Relaxed surfaces of TaScTi2N4 (I4/mmm)

Miller indices refer to the conventional cell with roughly a = 4.3 Å, c = 8.7 Å. A slab's termination, or an adsorbate's site, needn't be the most stable one. Unless it was free, the lattice is the bulk crystal's, which may come from another functional.

A (100) slab (16 N, 4 Sc, 4 Ta and 8 Ti atoms), relaxed in RPBE:
32
Lattice="4.3738 0 0 0 8.7537 0 0 0 21.4608" pbc="T T F"
N 2.187 0 7.363
N 0 2.145 7.406
Sc 0 4.377 7.399
N 0 6.608 7.406
N 2.187 4.377 7.468
Ta 0 0 7.62
Ti 2.187 2.151 7.634
Ti 2.187 6.603 7.634
N 0 0 9.622
N 2.187 2.189 9.623
N 0 4.377 9.554
N 2.187 6.565 9.623
Sc 2.187 0 9.662
Ti 0 2.236 9.71
Ta 2.187 4.377 9.659
Ti 0 6.518 9.71
Ta 0 0 11.801
Ti 2.187 2.141 11.751
N 0 2.188 11.838
Sc 0 4.377 11.798
N 2.187 4.377 11.838
N 0 6.566 11.838
Ti 2.187 6.613 11.751
N 2.187 0 11.907
Ti 0 2.226 13.827
Ta 2.187 4.377 13.841
Ti 0 6.527 13.827
N 0 0 13.992
Sc 2.187 0 14.062
N 2.187 2.232 14.055
N 0 4.377 14.097
N 2.187 6.522 14.055

A (100) slab with H added as an adsorbate (1 H, 32 N, 8 Sc, 8 Ta and 16 Ti atoms), relaxed in RPBE with the first 32 atoms held:
65
Lattice="8.7477 0 0 0 8.7537 0 0 0 21.4608" pbc="T T F"
N 2.187 0 6.113
N 6.561 0 6.113
Sc 0 4.377 6.149
Sc 4.374 4.377 6.149
N 0 2.145 6.156
N 4.374 2.145 6.156
N 2.187 4.377 6.218
N 6.561 4.377 6.218
N 0 6.608 6.156
N 4.374 6.608 6.156
Ta 0 0 6.37
Ta 4.374 0 6.37
Ti 2.187 2.151 6.384
Ti 6.561 2.151 6.384
Ti 2.187 6.603 6.384
Ti 6.561 6.603 6.384
N 0 4.377 8.304
N 4.374 4.377 8.304
N 0 0 8.372
Sc 2.187 0 8.412
N 4.374 0 8.372
Sc 6.561 0 8.412
N 2.187 2.189 8.373
N 6.561 2.189 8.373
Ta 2.187 4.377 8.409
Ta 6.561 4.377 8.409
N 2.187 6.565 8.373
N 6.561 6.565 8.373
Ti 0 2.236 8.46
Ti 4.374 2.236 8.46
Ti 0 6.518 8.46
Ti 4.374 6.518 8.46
Ta 0.004 0 10.547
Ta 4.37 0 10.547
Ti 6.561 2.138 10.474
Ti 2.187 2.191 10.487
Ti 2.187 6.562 10.487
Ti 6.561 6.616 10.474
N 0.002 2.19 10.598
N 4.371 2.191 10.598
Sc 0.028 4.377 10.559
N 2.187 4.377 10.571
Sc 4.345 4.377 10.559
N 6.561 4.377 10.589
N 0.002 6.563 10.598
N 4.371 6.563 10.598
N 2.187 0 10.651
N 6.561 0 10.658
Ti 0.001 2.228 12.576
Ti 4.372 2.228 12.576
Ta 6.561 4.377 12.584
Ti 0.001 6.526 12.576
Ti 4.372 6.525 12.576
N 0 0 12.741
N 4.374 0 12.741
N 2.186 2.222 12.737
N 2.186 6.532 12.737
Sc 2.187 0 12.801
Sc 6.561 0 12.818
N 6.56 2.233 12.796
Ta 2.185 4.377 12.82
N 4.395 4.377 12.843
N 8.725 4.377 12.843
N 6.56 6.521 12.796
H 2.187 4.377 14.657

A (100) slab with H added as an adsorbate (1 H, 32 N, 8 Sc, 8 Ta and 16 Ti atoms), relaxed in RPBE with the first 32 atoms held:
65
Lattice="8.7477 0 0 0 8.7537 0 0 0 21.4608" pbc="T T F"
N 2.187 0 6.113
N 6.561 0 6.113
Sc 0 4.377 6.149
Sc 4.374 4.377 6.149
N 0 2.145 6.156
N 4.374 2.145 6.156
N 2.187 4.377 6.218
N 6.561 4.377 6.218
N 0 6.608 6.156
N 4.374 6.608 6.156
Ta 0 0 6.37
Ta 4.374 0 6.37
Ti 2.187 2.151 6.384
Ti 6.561 2.151 6.384
Ti 2.187 6.603 6.384
Ti 6.561 6.603 6.384
N 0 4.377 8.304
N 4.374 4.377 8.304
N 0 0 8.372
Sc 2.187 0 8.412
N 4.374 0 8.372
Sc 6.561 0 8.412
N 2.187 2.189 8.373
N 6.561 2.189 8.373
Ta 2.187 4.377 8.409
Ta 6.561 4.377 8.409
N 2.187 6.565 8.373
N 6.561 6.565 8.373
Ti 0 2.236 8.46
Ti 4.374 2.236 8.46
Ti 0 6.518 8.46
Ti 4.374 6.518 8.46
Ti 2.147 2.139 10.488
Ti 6.6 2.139 10.489
Sc 0 4.348 10.55
Sc 4.373 4.373 10.543
Ti 2.189 6.615 10.48
Ti 6.558 6.615 10.48
Ta 4.373 8.752 10.545
Ta 0 0.013 10.554
N -0.001 2.182 10.588
N 4.373 2.186 10.589
N 2.185 4.375 10.598
N 6.562 4.375 10.598
N 0 6.558 10.597
N 4.373 6.563 10.591
N 2.186 0 10.665
N 6.561 0 10.665
Ti 4.373 2.221 12.557
Ta 2.188 4.373 12.595
Ta 6.559 4.373 12.596
Ti -0.001 6.518 12.565
Ti 4.373 6.537 12.57
N 8.747 8.722 12.699
N 4.373 8.752 12.736
Sc 2.177 0.005 12.832
Sc 6.569 0.005 12.832
Ti 0 2.239 12.778
N 2.209 2.231 12.76
N 6.536 2.231 12.76
N 4.373 4.378 12.843
N 8.747 4.39 12.826
N 2.189 6.519 12.801
N 6.558 6.519 12.802
H 0 2.103 14.566
